Relaxed crystal structures

La2NbVO6 (P21/c), relaxed in r2SCAN:
{"group": "P2_1/n", "cell": {"a": 5.684, "b": 5.684, "c": 7.988, "beta": 90.1}, "sites": [["La", "4e", 0.9919, 0.0568, 0.2518], ["V", "2c", 0, 0.5, 0], ["Nb", "2b", 0.5, 0, 0], ["O", "4e", 0.0869, 0.4904, 0.2524], ["O", "4e", 0.7034, 0.2917, 0.0502], ["O", "4e", 0.2042, 0.1977, 0.9591]]}

SrLa3Ta2V2O12 (P1), relaxed in r2SCAN:
{"group": "P1", "cell": {"a": 5.658, "b": 5.669, "c": 8.009, "alpha": 88.82, "beta": 90.19, "gamma": 89.64}, "sites": [["Sr", "1a", 0.9939, 0.0392, 0.2484], ["La", "1a", 0.505, 0.5489, 0.2435], ["La", "1a", 0.007, 0.9569, 0.754], ["La", "1a", 0.4965, 0.4513, 0.7536], ["V", "1a", 0.0011, 0.499, -0.0009], ["V", "1a", 0.5017, 0.0008, 0.5], ["Ta", "1a", 0.5029, -0.0019, 0.0035], ["Ta", "1a", -0.001, 0.5007, 0.4972], ["O", "1a", 0.075, 0.4911, 0.2568], ["O", "1a", 0.4336, 0.9908, 0.2478], ["O", "1a", 0.9256, 0.5127, 0.7434], ["O", "1a", 0.5815, 0.015, 0.7532], ["O", "1a", 0.6976, 0.296, 0.0398], ["O", "1a", 0.7928, 0.7801, 0.4641], ["O", "1a", 0.2988, 0.7093, 0.9539], ["O", "1a", 0.207, 0.2202, 0.5462], ["O", "1a", 0.209, 0.1973, 0.9577], ["O", "1a", 0.2801, 0.7062, 0.5405], ["O", "1a", 0.7954, 0.8008, 0.0278], ["O", "1a", 0.7174, 0.2986, 0.4653]]}

Mg3AlV8O16 (P-4m2), relaxed in r2SCAN:
{"group": "P-4m2", "cell": {"a": 5.912, "c": 8.356}, "sites": [["Al", "1a", 0, 0, 0], ["Mg", "1c", 0.5, 0.5, 0.5], ["Mg", "2g", 0, 0.5, 0.2526], ["V", "4j", 0.2479, 0, 0.3704], ["V", "4k", 0.2502, 0.5, 0.8801], ["O", "4j", 0.2492, 0, 0.1212], ["O", "4k", 0.2304, 0.5, 0.6394], ["O", "4k", 0.2682, 0.5, 0.1177], ["O", "4j", 0.2313, 0, 0.6132]]}

La2TiVO6 (P21/c), relaxed in r2SCAN:
{"group": "P2_1/c", "cell": {"a": 7.847, "b": 5.562, "c": 5.603, "beta": 90.56}, "sites": [["La", "4e", 0.2603, 0.9933, 0.0355], ["Ti", "2c", 0, 0.5, 0], ["V", "2d", 0.5, 0.5, 0], ["O", "4e", 0.2431, 0.0671, 0.4904], ["O", "4e", 0.038, 0.7228, 0.2778], ["O", "4e", 0.4647, 0.7043, 0.2948]]}

ScTi2VO6 (R-3), relaxed in r2SCAN:
{"group": "R-3", "cell": {"a": 5.113, "c": 28.371}, "sites": [["V", "6c", 0, 0, 0.0762], ["Ti", "6c", 0, 0, 0.1735], ["Ti", "6c", 0, 0, 0.3232], ["Sc", "6c", 0, 0, 0.4249], ["O", "18f", 0.7017, 0.0168, 0.126], ["O", "18f", 0.3024, -0.0084, 0.3735]]}

AlTiVO4 (Imma), relaxed in r2SCAN:
{"group": "Imma", "cell": {"a": 5.881, "b": 5.887, "c": 8.267}, "sites": [["Al", "4e", 0, 0.25, 0.877], ["V", "4b", 0, 0, 0.5], ["Ti", "4c", 0.25, 0.25, 0.25], ["O", "8h", 0, 1.0028, 0.754], ["O", "8i", 0.2448, 0.25, 0.0032]]}

Ti3VO6 (Pc), relaxed in r2SCAN:
{"group": "Pc", "cell": {"a": 5.51, "b": 5.051, "c": 7.454, "beta": 96.52}, "sites": [["V", "2a", 0.694, -0.0027, 0.653], ["Ti", "2a", 0.1955, 0.5023, 0.149], ["Ti", "2a", 0.3098, 0.0006, 0.8465], ["Ti", "2a", 0.7999, 0.4995, 0.3395], ["O", "2a", 0.6542, 0.8303, 0.9029], ["O", "2a", 0.5007, 0.312, 0.7485], ["O", "2a", 0.3439, 0.844, 0.5921], ["O", "2a", 0.1533, 0.3441, 0.4006], ["O", "2a", 0.0097, 0.8103, 0.2508], ["O", "2a", 0.8476, 0.355, 0.087]]}
